Relaxed point defects in Zn2CdMgSe4 (I-4)

Each is one defect in a periodic cell, named by the atoms that it adds and removes. Nearby atoms may have rearranged, and its site needn't be the most stable one. Unless it was free, the lattice is the bulk crystal's, which may come from another functional.

Mg in place of one Se atom (Cd6Mg7Se23Zn12, charge +2), relaxed in r2SCAN+rVV10:
48
Lattice="2.9256 -8.7769 -5.7712 2.9256 8.7769 -5.7712 8.7769 -2.9256 5.7712" pbc="T T T"
Zn 5.836 -2.887 -8.692
Mg 8.678 0.025 -8.661
Se 7.337 -4.274 -7.314
Se 4.331 -1.586 -7.263
Se 10.172 -1.538 -7.301
Se 7.299 1.633 -7.266
Se 4.333 4.287 -7.259
Cd 5.797 -5.782 -5.8
Zn 2.917 -2.895 -5.753
Zn 8.728 -2.905 -5.846
Cd 5.781 0.069 -5.829
Cd 5.827 5.848 -5.774
Zn 14.542 -2.909 -5.749
Zn 3.054 3.016 -5.655
Se 10.082 -4.326 -4.397
Se 7.396 -1.452 -4.359
Se 10.176 1.599 -4.371
Se 4.245 -4.304 -4.287
Se 13.247 -1.446 -4.299
Se 7.457 4.371 -4.304
Se 4.222 7.358 -4.339
Se 7.353 -7.255 -4.24
Se 4.33 1.54 -4.199
Zn 9.121 -0.214 -3.329
Mg 11.726 -2.997 -2.991
Zn 2.901 -5.809 -2.907
Zn 8.822 -5.79 -2.92
Mg 5.862 -2.905 -2.904
Zn 2.897 0.082 -2.863
Zn 8.732 5.853 -2.86
Mg 5.992 2.904 -2.78
Se 10.274 -7.113 -1.486
Se 7.252 -4.518 -1.526
Se 4.428 -1.303 -1.504
Se 10.263 -1.306 -1.453
Se 10.199 4.548 -1.475
Se 1.39 1.336 -1.434
Cd 8.22 2.941 -0.584
Mg 8.538 0.258 -0.281
Cd 8.798 -8.754 -0.088
Zn 5.806 -5.829 -0.055
Cd 8.769 -3.09 -0.01
Zn 5.478 -0.127 0.245
Se 10.234 1.497 1.332
Se 7.264 -1.314 1.412
Se 10.395 -4.391 1.516
Mg 8.77 -5.779 2.935
Mg 8.855 0.099 3.003

Mg in place of one Se atom (Cd6Mg7Se23Zn12, charge +4), relaxed in r2SCAN+rVV10:
48
Lattice="2.9256 -8.7769 -5.7712 2.9256 8.7769 -5.7712 8.7769 -2.9256 5.7712" pbc="T T T"
Zn 5.766 2.861 -8.667
Zn 5.878 -2.768 -8.639
Mg 8.694 0.064 -8.608
Se 10.207 -1.482 -7.256
Se 7.305 -4.111 -7.161
Se 4.361 -1.478 -7.227
Se 7.336 1.678 -7.23
Se 4.377 4.256 -7.226
Cd 5.818 -5.874 -5.927
Zn 2.991 -2.933 -5.873
Zn 2.924 -8.713 -5.757
Zn 8.829 -2.823 -5.789
Cd 5.833 0.136 -5.784
Se 4.126 -4.528 -4.445
Se 10.227 1.679 -4.432
Se 4.303 7.408 -4.352
Se 13.204 -1.529 -4.278
Se 4.225 1.579 -4.303
Se 7.488 4.453 -4.307
Se 7.331 -7.196 -4.217
Se 10.061 -4.22 -4.249
Se 7.387 -1.402 -4.194
Zn 9.277 -0.146 -3.384
Mg 5.647 -3.128 -3.164
Mg 5.536 3.39 -3.182
Zn 8.799 -5.765 -2.876
Zn 2.952 0.115 -2.871
Mg 11.629 -2.827 -2.765
Mg 11.742 2.928 -2.795
Se 10.308 4.618 -1.552
Se 10.274 -7.103 -1.546
Se 7.27 -4.322 -1.501
Se 4.629 -1.252 -1.54
Se 1.373 1.338 -1.547
Mg 7.358 -1.553 -1.427
Se 10.067 -1.211 -1.364
Cd 8.891 -8.734 -0.064
Zn 5.803 -5.738 -0.059
Cd 2.954 -2.87 -0.058
Zn 11.681 0.143 0.032
Cd 8.986 -3.255 0.255
Cd 9.099 3.409 0.339
Zn 5.385 -0.22 0.502
Se 7.273 -1.409 1.364
Se 10.39 1.535 1.517
Se 10.595 -4.565 1.636
Zn 5.82 -2.842 2.918
Mg 8.79 0.097 2.862

Mg in place of one Se atom (Cd6Mg7Se23Zn12, charge -2), relaxed in r2SCAN+rVV10:
48
Lattice="2.9256 -8.7769 -5.7712 2.9256 8.7769 -5.7712 8.7769 -2.9256 5.7712" pbc="T T T"
Zn 5.903 -3.001 -8.612
Zn 5.837 2.952 -8.629
Mg 8.692 -0.013 -8.55
Se 7.507 -4.415 -7.371
Se 4.33 -1.575 -7.281
Se 10.237 -1.622 -7.301
Se 7.293 1.619 -7.171
Se 4.295 4.222 -7.208
Cd 5.913 -5.755 -5.787
Zn 8.8 -3.053 -5.847
Zn 2.972 -8.742 -5.748
Cd 5.77 -0.019 -5.717
Cd 5.848 5.691 -5.653
Zn 2.927 2.868 -5.631
Se 7.447 -1.617 -4.455
Se 10.274 1.542 -4.48
Se 4.236 -4.334 -4.302
Se 10.17 -4.313 -4.264
Se 13.288 -1.501 -4.256
Se 4.266 7.334 -4.266
Se 4.331 1.505 -4.16
Se 7.456 4.233 -4.156
Se 7.279 -7.281 -4.113
Zn 8.169 0.644 -3.483
Zn 8.773 -5.773 -2.905
Mg 5.817 -2.846 -2.924
Zn 2.96 -0.043 -2.857
Mg 11.61 -2.832 -2.814
Mg 11.664 2.923 -2.841
Mg 6.315 2.315 -2.416
Se 10.314 -7.164 -1.545
Se 7.268 -4.416 -1.501
Se 1.474 1.373 -1.455
Se 10.346 4.666 -1.529
Se 4.314 -1.454 -1.396
Se 10.156 -1.205 -1.411
Mg 7.968 0.355 -0.9
Zn 5.411 0.67 -0.433
Cd 8.575 2.918 -0.359
Cd 8.866 -8.827 -0.111
Zn 5.887 -5.763 -0.011
Zn 11.692 -5.834 -0.022
Cd 8.797 -2.937 0.067
Se 7.187 -1.227 1.306
Se 10.366 -4.452 1.5
Se 10.372 1.508 1.457
Zn 5.911 -2.866 2.74
Mg 8.843 0.014 2.838

Mg in place of one Se atom (Cd6Mg7Se23Zn12, charge -4), relaxed in r2SCAN+rVV10:
48
Lattice="2.9256 -8.7769 -5.7712 2.9256 8.7769 -5.7712 8.7769 -2.9256 5.7712" pbc="T T T"
Zn 5.714 -2.998 -8.749
Zn 5.791 2.88 -8.661
Mg 8.717 -0.096 -8.565
Se 4.293 4.229 -7.28
Se 7.229 -4.146 -7.221
Se 10.188 -1.701 -7.226
Se 4.356 -1.582 -7.214
Se 7.298 1.561 -7.216
Cd 5.939 -5.898 -5.755
Cd 5.798 0 -5.665
Zn 8.763 -3.015 -5.639
Se 10.191 -4.523 -4.386
Se 10.28 1.522 -4.442
Se 7.441 4.445 -4.429
Se 4.225 -4.399 -4.305
Se 13.312 -1.579 -4.347
Se 4.251 7.314 -4.297
Se 7.457 -1.48 -4.223
Se 4.306 1.663 -4.22
Se 7.335 -7.354 -4.078
Mg 11.701 -3.074 -2.991
Zn 8.776 -5.754 -2.877
Mg 5.795 -2.921 -2.935
Zn 2.97 0.06 -2.923
Zn 8.847 5.645 -2.771
Mg 5.999 3.18 -2.698
Zn 9.129 0.446 -2.383
Mg 6.538 0.374 -2.316
Se 10.319 -7.184 -1.514
Se 7.246 -4.446 -1.463
Se 10.471 -1.503 -1.479
Se 4.516 -1.2 -1.506
Se 1.446 1.364 -1.488
Se 10.186 4.273 -1.309
Cd 7.907 2.266 -0.904
Cd 2.918 -2.849 -0.166
Cd 8.838 -8.85 -0.104
Zn 5.863 -5.861 0.003
Zn 11.683 -5.838 0.008
Cd 8.756 -2.805 -0.001
Zn 11.597 0.035 0.081
Zn 6.407 0.532 0.35
Se 10.167 1.574 1.304
Se 10.367 -4.381 1.476
Se 7.176 -1.536 1.666
Mg 8.845 0.032 2.792
Mg 8.754 -5.805 2.891
Zn 8.781 -3.033 5.649

Mg in place of one Se atom (Cd6Mg7Se23Zn12, charge +3, atomic moments summing to 0.3 μB), relaxed in r2SCAN+rVV10:
48
Lattice="2.9256 -8.7769 -5.7712 2.9256 8.7769 -5.7712 8.7769 -2.9256 5.7712" pbc="T T T"
Mg 8.69 0.023 -8.677
Zn 5.848 -2.823 -8.631
Se 7.288 -4.244 -7.266
Se 4.292 -1.577 -7.27
Se 10.18 -1.529 -7.294
Se 7.299 1.615 -7.287
Se 4.353 4.284 -7.281
Zn 8.746 -2.88 -5.867
Cd 5.807 0.037 -5.867
Cd 5.784 -5.812 -5.768
Zn 3.039 2.96 -5.786
Zn 2.93 -2.908 -5.745
Zn 14.583 -2.876 -5.736
Se 7.375 -1.485 -4.375
Se 7.484 4.424 -4.37
Se 7.378 -7.278 -4.263
Se 4.235 -4.324 -4.286
Se 10.029 -4.303 -4.342
Se 13.231 -1.462 -4.302
Se 4.256 1.486 -4.305
Se 10.113 1.589 -4.343
Se 4.226 7.347 -4.342
Zn 9.079 -0.249 -3.341
Mg 5.662 3.212 -3.161
Mg 11.703 -2.961 -2.959
Zn 2.9 -5.837 -2.925
Zn 8.801 -5.842 -2.888
Mg 5.854 -2.937 -2.912
Zn 2.874 0.067 -2.87
Zn 8.701 5.853 -2.841
Se 4.452 -1.281 -1.551
Se 10.261 -7.119 -1.455
Se 7.244 -4.541 -1.536
Se 10.213 -1.323 -1.462
Se 10.294 4.596 -1.545
Se 1.41 1.335 -1.437
Mg 8.572 0.232 -0.208
Zn 5.8 -5.857 -0.085
Cd 2.911 -2.873 -0.076
Cd 8.754 3.149 -0.057
Cd 8.775 -8.74 -0.046
Cd 8.753 -3.137 -0.003
Zn 5.453 -0.216 0.282
Se 7.276 -1.344 1.424
Se 10.302 1.415 1.407
Se 10.399 -4.411 1.51
Mg 8.79 -5.828 2.888
Mg 8.801 0.063 3.059

Mg in place of one Se atom (Cd6Mg7Se23Zn12, charge +1, atomic moments summing to 0.5 μB), relaxed in r2SCAN+rVV10:
48
Lattice="2.9256 -8.7769 -5.7712 2.9256 8.7769 -5.7712 8.7769 -2.9256 5.7712" pbc="T T T"
Zn 5.774 -2.912 -8.708
Se 7.31 -4.265 -7.331
Se 4.313 -1.574 -7.262
Se 10.19 -1.579 -7.284
Se 7.343 1.596 -7.289
Se 4.345 4.26 -7.24
Cd 5.851 -5.795 -5.759
Zn 8.709 -2.917 -5.846
Cd 5.778 0.087 -5.83
Cd 5.822 5.85 -5.739
Zn 3.024 3.02 -5.632
Se 7.362 -1.469 -4.358
Se 7.434 -7.334 -4.323
Se 4.243 -4.317 -4.292
Se 10.055 -4.293 -4.341
Se 13.252 -1.454 -4.293
Se 10.142 1.575 -4.333
Se 7.449 4.365 -4.292
Se 4.211 7.352 -4.3
Se 4.341 1.557 -4.179
Zn 9.059 -0.235 -3.282
Mg 11.696 -2.957 -2.957
Mg 5.837 -8.779 -2.929
Zn 2.916 -5.829 -2.898
Zn 8.773 -5.821 -2.943
Mg 5.819 -2.898 -2.868
Zn 2.917 0.043 -2.87
Mg 11.711 2.971 -2.823
Mg 6.045 2.882 -2.697
Se 10.258 -7.129 -1.492
Se 7.246 -4.522 -1.516
Se 4.377 -1.332 -1.472
Se 10.287 4.561 -1.452
Se 10.237 -1.301 -1.413
Se 1.441 1.357 -1.438
Cd 8.144 3.109 -0.665
Mg 8.428 0.333 -0.339
Cd 8.78 -8.76 -0.069
Zn 5.791 0.083 -0.113
Zn 11.681 -11.655 0.02
Zn 5.793 -5.822 -0.043
Zn 11.683 -5.832 0.006
Cd 8.711 -3.054 0.051
Se 10.172 1.485 1.318
Se 10.382 -4.408 1.503
Se 7.223 -1.362 1.473
Zn 5.875 -2.936 2.9
Mg 8.819 0.041 2.985

Mg in place of one Se atom (Cd6Mg7Se23Zn12, charge -1, atomic moments summing to 0.5 μB), relaxed in r2SCAN+rVV10:
48
Lattice="2.9256 -8.7769 -5.7712 2.9256 8.7769 -5.7712 8.7769 -2.9256 5.7712" pbc="T T T"
Zn 5.916 -3.021 -8.652
Mg 8.687 -0.034 -8.587
Se 4.336 -1.61 -7.307
Se 10.22 -1.638 -7.327
Se 7.302 1.616 -7.211
Se 4.351 4.263 -7.217
Zn 8.754 -3.037 -5.896
Cd 5.822 -5.753 -5.799
Cd 5.761 -0.015 -5.777
Zn 2.981 2.907 -5.673
Cd 5.934 5.798 -5.732
Se 7.451 -1.575 -4.483
Se 10.276 1.551 -4.513
Se 4.239 -4.289 -4.276
Se 13.292 -1.503 -4.288
Se 4.266 7.307 -4.299
Se 10.094 -4.278 -4.25
Se 4.337 1.507 -4.187
Se 7.423 4.233 -4.2
Se 7.249 -7.206 -4.098
Zn 8.211 0.651 -3.533
Zn 2.914 -5.827 -2.885
Mg 11.655 -2.856 -2.852
Mg 5.827 -2.781 -2.924
Zn 8.733 -5.729 -2.835
Zn 2.966 -0.002 -2.834
Mg 11.658 2.912 -2.844
Mg 6.293 2.335 -2.541
Se 4.557 4.302 -1.607
Se 10.291 -7.142 -1.538
Se 7.245 -4.354 -1.468
Se 10.214 4.51 -1.464
Se 4.461 -1.258 -1.365
Se 10.222 -1.233 -1.416
Se 1.409 1.335 -1.449
Mg 8.067 0.224 -0.982
Cd 8.849 -8.849 -0.135
Zn 5.672 0.708 -0.114
Cd 8.447 2.83 -0.11
Zn 5.869 -5.764 -0.034
Zn 11.683 -5.828 -0.014
Zn 11.679 5.805 -0.001
Cd 8.834 -2.937 0.096
Se 7.17 -1.263 1.347
Se 10.35 1.46 1.446
Se 10.384 -4.443 1.544
Zn 5.893 -2.938 2.767
Mg 8.807 0.007 2.867

Mg in place of one Se atom (Cd6Mg7Se23Zn12, charge -3, atomic moments summing to 0.4 μB), relaxed in r2SCAN+rVV10:
48
Lattice="2.9256 -8.7769 -5.7712 2.9256 8.7769 -5.7712 8.7769 -2.9256 5.7712" pbc="T T T"
Zn 5.8 -3.01 -8.711
Mg 8.692 -0.08 -8.552
Zn 5.775 2.898 -8.645
Se 7.339 -4.248 -7.254
Se 4.292 4.274 -7.279
Se 10.173 -1.671 -7.215
Se 4.372 -1.597 -7.238
Se 7.29 1.586 -7.202
Cd 5.895 -5.873 -5.793
Zn 8.767 -3.022 -5.658
Cd 5.793 0.002 -5.67
Se 10.371 1.639 -4.52
Se 10.19 -4.52 -4.395
Se 4.187 -4.408 -4.332
Se 13.302 -1.571 -4.315
Se 7.405 -1.528 -4.256
Se 4.246 1.644 -4.302
Se 7.434 4.37 -4.311
Se 4.27 7.309 -4.303
Se 7.285 -7.311 -4.076
Mg 5.75 -2.961 -2.953
Mg 11.676 -3.05 -2.961
Zn 8.768 -5.746 -2.875
Zn 2.987 0.068 -2.918
Zn 8.85 5.692 -2.759
Mg 6.007 2.896 -2.732
Zn 9.207 0.809 -2.527
Mg 6.692 0.176 -2.255
Se 10.334 -1.389 -1.607
Se 10.306 -7.18 -1.529
Se 7.246 -4.417 -1.474
Se 4.496 -1.239 -1.482
Se 1.429 1.333 -1.48
Se 10.19 4.315 -1.308
Cd 8.05 2.087 -0.568
Cd 8.864 -8.87 -0.109
Cd 2.96 -2.92 -0.083
Zn 11.687 5.759 -0.08
Zn 5.842 -5.808 -0.016
Zn 11.672 -5.829 -0.017
Cd 8.759 -2.76 -0.024
Zn 11.561 0.008 -0.006
Zn 6.189 0.504 0.343
Se 10.385 -4.327 1.436
Se 10.244 1.528 1.371
Se 7.143 -1.501 1.638
Mg 8.835 0.016 2.812
Mg 8.8 -5.718 2.892

Cd in place of one Se atom (Cd7Mg6Se23Zn12, charge +4), relaxed in r2SCAN+rVV10:
48
Lattice="2.9256 -8.7769 -5.7712 2.9256 8.7769 -5.7712 8.7769 -2.9256 5.7712" pbc="T T T"
Zn 5.893 -2.836 -8.607
Se 4.28 -1.626 -7.281
Se 7.383 1.649 -7.271
Se 4.444 4.293 -7.274
Se 10.246 -1.515 -7.235
Se 7.271 -4.198 -7.112
Cd 5.867 -0.021 -6.105
Zn 9.034 -3.086 -5.955
Zn 14.611 -2.916 -5.752
Cd 5.778 -5.885 -5.728
Zn 2.944 -2.948 -5.734
Zn 8.747 2.916 -5.749
Cd 5.824 5.816 -5.67
Se 7.453 -7.294 -4.275
Se 4.26 -4.348 -4.274
Se 7.444 -1.514 -4.324
Se 13.283 -1.518 -4.268
Se 4.235 1.464 -4.344
Se 10.146 1.556 -4.282
Se 4.289 7.385 -4.279
Se 10.073 -4.32 -4.2
Se 7.487 4.361 -4.235
Mg 5.336 3.509 -3.327
Zn 9.248 -0.322 -3.246
Cd 6.012 0.168 -2.978
Mg 5.862 -8.735 -2.862
Zn 2.94 -5.879 -2.939
Mg 5.91 -3.111 -2.851
Zn 2.756 0.016 -2.86
Zn 8.818 -5.912 -2.796
Mg 11.7 -2.868 -2.828
Zn 8.788 5.869 -2.788
Se 4.469 -1.336 -1.468
Se 10.291 4.503 -1.46
Se 10.331 -7.187 -1.449
Se 7.308 -4.598 -1.424
Se 10.234 -1.35 -1.377
Se 1.4 1.337 -1.435
Zn 11.594 0.237 -0.216
Cd 8.857 -8.742 0.024
Cd 8.75 -3.034 0.046
Cd 9.112 3.26 0.433
Zn 5.526 -0.353 0.471
Se 10.396 -4.448 1.487
Se 7.255 -1.49 1.544
Se 10.466 1.382 1.557
Mg 8.821 -5.831 2.923
Mg 8.785 0.007 2.932

Cd in place of one Se atom (Cd7Mg6Se23Zn12, charge -2), relaxed in r2SCAN+rVV10:
48
Lattice="2.9256 -8.7769 -5.7712 2.9256 8.7769 -5.7712 8.7769 -2.9256 5.7712" pbc="T T T"
Zn 5.792 -3.029 -8.778
Mg 8.659 -0.071 -8.556
Se 7.351 -4.29 -7.366
Se 4.414 -1.683 -7.252
Se 10.256 -1.631 -7.318
Se 7.291 1.584 -7.176
Se 4.307 4.206 -7.239
Zn 8.834 -3.055 -5.888
Cd 5.792 -5.661 -5.757
Cd 5.819 -0.046 -5.711
Zn 2.978 2.833 -5.679
Zn 8.771 2.906 -5.707
Cd 5.822 5.647 -5.647
Se 7.527 -1.62 -4.458
Se 10.146 -4.395 -4.317
Se 13.362 -1.495 -4.336
Se 10.158 1.422 -4.3
Se 4.234 7.326 -4.316
Se 4.227 -4.229 -4.218
Se 4.372 1.483 -4.161
Se 7.162 -7.213 -4.068
Se 7.43 4.209 -4.138
Mg 11.841 -3.075 -2.989
Zn 2.937 -5.832 -2.868
Zn 8.748 -5.747 -2.871
Zn 8.936 -0.261 -2.899
Zn 2.909 -0.058 -2.916
Mg 11.698 2.917 -2.879
Mg 5.903 -2.755 -2.819
Mg 6.043 2.642 -2.378
Se 10.273 -7.174 -1.524
Se 10.564 -1.534 -1.487
Se 1.474 1.432 -1.529
Se 10.357 4.614 -1.544
Se 7.23 -4.458 -1.411
Se 4.211 -1.451 -1.39
Cd 7.305 0.412 -1.185
Cd 8.463 2.863 -0.565
Zn 4.928 0.842 -0.511
Cd 8.805 -8.805 -0.056
Zn 0.086 0.048 -0.078
Zn 11.655 -5.828 -0.012
Cd 8.756 -2.782 -0.032
Se 7.112 -1.228 1.302
Se 10.287 1.472 1.273
Se 10.296 -4.4 1.424
Zn 5.955 -2.88 2.734
Mg 8.777 0.042 2.756

Cd in place of one Se atom (Cd7Mg6Se23Zn12, charge -4), loosely relaxed in r2SCAN+rVV10:
48
Lattice="2.9256 -8.7769 -5.7712 2.9256 8.7769 -5.7712 8.7769 -2.9256 5.7712" pbc="T T T"
Zn 5.747 -2.971 -8.768
Mg 8.742 -0.098 -8.545
Se 7.257 -4.252 -7.351
Se 10.26 -1.704 -7.258
Se 4.342 4.231 -7.295
Se 4.383 -1.595 -7.22
Se 7.329 1.577 -7.217
Zn 8.781 -3.083 -5.857
Cd 5.936 -5.856 -5.744
Zn 2.927 -2.897 -5.735
Cd 5.837 0.012 -5.668
Se 7.509 -1.607 -4.463
Se 13.373 -1.543 -4.355
Se 10.213 1.5 -4.397
Se 7.419 4.394 -4.38
Se 4.3 -4.316 -4.265
Se 4.268 1.605 -4.302
Se 4.295 7.314 -4.285
Se 10.116 -4.352 -4.24
Se 7.311 -7.264 -4
Zn 2.938 -5.856 -2.904
Mg 11.794 -2.995 -2.94
Mg 5.843 -2.743 -2.88
Zn 8.855 0.018 -2.882
Zn 2.971 0.053 -2.905
Zn 8.742 -5.695 -2.768
Mg 5.974 2.984 -2.785
Zn 8.874 5.587 -2.78
Cd 6.738 0.59 -1.78
Se 10.45 -1.404 -1.557
Se 10.323 -7.159 -1.494
Se 4.516 -1.101 -1.45
Se 1.457 1.389 -1.473
Se 7.224 -4.361 -1.405
Se 10.249 4.262 -1.291
Cd 7.902 2.719 -0.577
Cd 2.981 -2.829 -0.2
Cd 8.841 -8.823 -0.066
Zn 0.058 -0.101 -0.099
Zn 5.859 -5.831 0.009
Cd 8.8 -2.722 -0.014
Zn 11.644 0.048 0.016
Zn 6.548 0.733 0.748
Se 10.234 1.54 1.312
Se 10.351 -4.36 1.462
Se 7.195 -1.56 1.705
Mg 8.853 0.043 2.807
Mg 8.787 -5.831 2.886

Cd in place of one Se atom (Cd7Mg6Se23Zn12, charge +3, atomic moments summing to 0.5 μB), relaxed in r2SCAN+rVV10:
48
Lattice="2.9256 -8.7769 -5.7712 2.9256 8.7769 -5.7712 8.7769 -2.9256 5.7712" pbc="T T T"
Zn 5.869 -2.874 -8.641
Mg 8.766 0.019 -8.642
Se 4.298 -1.616 -7.281
Se 7.35 1.607 -7.262
Se 4.405 4.255 -7.264
Se 7.289 -4.209 -7.16
Se 10.218 -1.542 -7.241
Cd 5.838 -0.025 -5.962
Zn 8.886 -2.959 -5.852
Cd 5.783 -5.874 -5.767
Zn 2.933 -2.936 -5.756
Zn 14.619 -2.911 -5.757
Zn 8.757 2.902 -5.797
Cd 5.815 5.823 -5.724
Se 7.423 -7.307 -4.285
Se 4.24 -4.365 -4.296
Se 10.066 -4.335 -4.254
Se 7.405 -1.507 -4.311
Se 13.27 -1.526 -4.277
Se 4.286 1.448 -4.297
Se 10.136 1.542 -4.306
Se 7.514 4.397 -4.306
Se 4.275 7.367 -4.299
Zn 9.128 -0.234 -3.158
Mg 5.575 3.342 -3.168
Zn 2.927 -5.884 -2.927
Mg 5.872 -3.07 -2.891
Zn 2.813 0.002 -2.883
Mg 11.734 2.916 -2.855
Zn 8.807 -5.897 -2.834
Mg 11.676 -2.894 -2.846
Zn 8.783 5.886 -2.82
Cd 6.333 0.429 -2.573
Se 10.299 -7.188 -1.459
Se 7.29 -4.576 -1.469
Se 4.461 -1.337 -1.52
Se 1.404 1.325 -1.468
Se 10.296 4.52 -1.493
Se 10.239 -1.347 -1.39
Zn 11.703 0.084 -0.08
Cd 8.829 -8.769 0.009
Cd 8.746 -3.026 0.025
Cd 9.071 3.222 0.34
Zn 5.55 -0.301 0.375
Se 10.377 -4.452 1.484
Se 7.243 -1.459 1.512
Se 10.428 1.382 1.518
Mg 8.779 0.016 2.923

Cd in place of one Se atom (Cd7Mg6Se23Zn12, charge -1, atomic moments summing to 0.5 μB), relaxed in r2SCAN+rVV10:
48
Lattice="2.9256 -8.7769 -5.7712 2.9256 8.7769 -5.7712 8.7769 -2.9256 5.7712" pbc="T T T"
Zn 5.843 -2.992 -8.705
Mg 8.659 -0.064 -8.577
Zn 5.832 2.911 -8.648
Se 7.365 -4.241 -7.261
Se 10.235 -1.613 -7.3
Se 4.4 -1.656 -7.243
Se 7.289 1.578 -7.191
Se 4.306 4.209 -7.246
Cd 5.777 -5.708 -5.758
Zn 8.83 -2.964 -5.789
Cd 5.847 -0.057 -5.716
Zn 2.953 2.838 -5.728
Zn 8.753 2.909 -5.729
Cd 5.83 5.651 -5.659
Se 10.156 -4.434 -4.361
Se 7.522 -1.537 -4.307
Se 13.329 -1.52 -4.336
Se 10.192 1.464 -4.347
Se 4.243 7.31 -4.325
Se 4.196 -4.281 -4.247
Se 4.312 1.457 -4.225
Se 7.189 -7.265 -4.125
Se 7.411 4.188 -4.123
Mg 11.793 -3.063 -2.974
Zn 8.746 -5.809 -2.905
Mg 5.859 -2.864 -2.859
Zn 2.904 -0.089 -2.926
Zn 9.001 -0.089 -2.883
Mg 5.867 2.666 -2.505
Se 10.29 -7.192 -1.555
Se 10.339 4.632 -1.593
Se 10.464 -1.508 -1.496
Se 1.469 1.376 -1.521
Se 7.239 -4.502 -1.446
Se 4.253 -1.47 -1.426
Cd 7.371 0.666 -1.098
Zn 4.909 0.807 -0.59
Cd 8.773 2.873 -0.346
Cd 8.828 -8.802 -0.078
Zn 0.064 0.023 -0.054
Zn 11.658 -5.85 -0.034
Cd 8.725 -2.842 -0.013
Se 7.105 -1.222 1.251
Se 10.305 -4.42 1.406
Se 10.368 1.43 1.392
Zn 5.891 -2.845 2.71
Mg 8.771 -0.021 2.767
Mg 8.792 -5.855 2.877

Cd in place of one Se atom (Cd7Mg6Se23Zn12, charge -3, atomic moments summing to 0.5 μB), relaxed in r2SCAN+rVV10:
48
Lattice="2.9256 -8.7769 -5.7712 2.9256 8.7769 -5.7712 8.7769 -2.9256 5.7712" pbc="T T T"
Zn 5.743 -2.988 -8.775
Mg 8.741 -0.09 -8.543
Se 7.269 -4.297 -7.383
Se 10.25 -1.7 -7.256
Se 4.371 4.267 -7.289
Se 4.373 -1.594 -7.245
Se 7.321 1.585 -7.223
Zn 8.776 -3.108 -5.883
Zn 2.924 -2.894 -5.751
Cd 5.933 -5.851 -5.745
Cd 5.815 0.018 -5.7
Se 7.481 -1.625 -4.512
Se 10.198 1.494 -4.392
Se 7.457 4.421 -4.393
Se 4.301 -4.31 -4.281
Se 13.356 -1.52 -4.343
Se 4.293 1.607 -4.286
Se 4.283 7.322 -4.274
Se 10.103 -4.32 -4.219
Se 7.315 -7.26 -4.008
Zn 8.815 -0.055 -3.019
Zn 2.944 -5.84 -2.911
Mg 11.771 -2.952 -2.917
Mg 5.854 -2.765 -2.888
Zn 2.973 0.041 -2.91
Zn 8.742 -5.695 -2.769
Mg 6.062 2.983 -2.808
Zn 8.883 5.608 -2.754
Cd 6.799 0.537 -1.736
Se 10.317 -7.158 -1.496
Se 10.414 -1.34 -1.545
Se 4.5 -1.145 -1.46
Se 7.235 -4.363 -1.404
Se 1.47 1.361 -1.448
Se 10.25 4.274 -1.279
Cd 7.862 2.756 -0.523
Cd 8.832 -8.823 -0.078
Cd 2.973 -2.82 -0.142
Zn 0.037 -0.086 -0.074
Zn 5.859 -5.838 -0.009
Cd 8.796 -2.722 -0.014
Zn 11.679 0.074 0.025
Zn 6.525 0.68 0.775
Se 10.22 1.525 1.309
Se 10.351 -4.36 1.451
Se 7.223 -1.555 1.735
Mg 8.778 -5.821 2.889
Mg 8.882 0.032 2.852

Zn in place of one Se atom (Cd6Mg6Se23Zn13, charge +2), relaxed in r2SCAN+rVV10:
48
Lattice="2.9256 -8.7769 -5.7712 2.9256 8.7769 -5.7712 8.7769 -2.9256 5.7712" pbc="T T T"
Zn 5.894 -2.911 -8.655
Mg 8.753 0.01 -8.656
Se 4.342 -1.608 -7.279
Se 7.336 1.597 -7.266
Se 4.36 4.237 -7.273
Se 7.359 -4.27 -7.231
Se 10.191 -1.559 -7.243
Cd 5.827 0.004 -5.857
Cd 5.792 -5.835 -5.803
Zn 8.806 -2.936 -5.819
Zn 2.947 2.944 -5.795
Cd 5.811 5.785 -5.743
Se 7.401 -7.296 -4.296
Se 4.224 -4.357 -4.317
Se 10.072 -4.325 -4.267
Se 7.397 -1.5 -4.294
Se 13.269 -1.529 -4.295
Se 4.281 1.484 -4.289
Se 10.122 1.538 -4.323
Se 7.479 4.358 -4.294
Se 4.273 7.354 -4.321
Zn 8.986 -0.116 -3.074
Mg 5.82 3.019 -2.953
Zn 2.917 -5.878 -2.927
Zn 8.802 -5.887 -2.859
Mg 5.849 -3.035 -2.908
Zn 2.87 0.019 -2.906
Zn 8.747 5.889 -2.866
Mg 11.68 -2.891 -2.837
Zn 6.514 0.379 -2.242
Se 10.284 -7.189 -1.469
Se 7.281 -4.557 -1.489
Se 4.441 -1.349 -1.522
Se 1.409 1.33 -1.489
Se 10.288 4.538 -1.528
Se 10.223 -1.32 -1.421
Zn 11.702 -11.691 -0.007
Cd 8.803 -8.778 -0.001
Zn 5.824 -5.858 -0.038
Zn 11.697 -5.834 -0.01
Cd 8.737 -2.987 0.004
Zn 5.616 -0.171 0.245
Cd 9.061 3.223 0.303
Se 10.366 -4.425 1.47
Se 7.202 -1.426 1.477
Se 10.404 1.39 1.5
Mg 8.802 -5.86 2.887
Mg 8.766 0.014 2.904
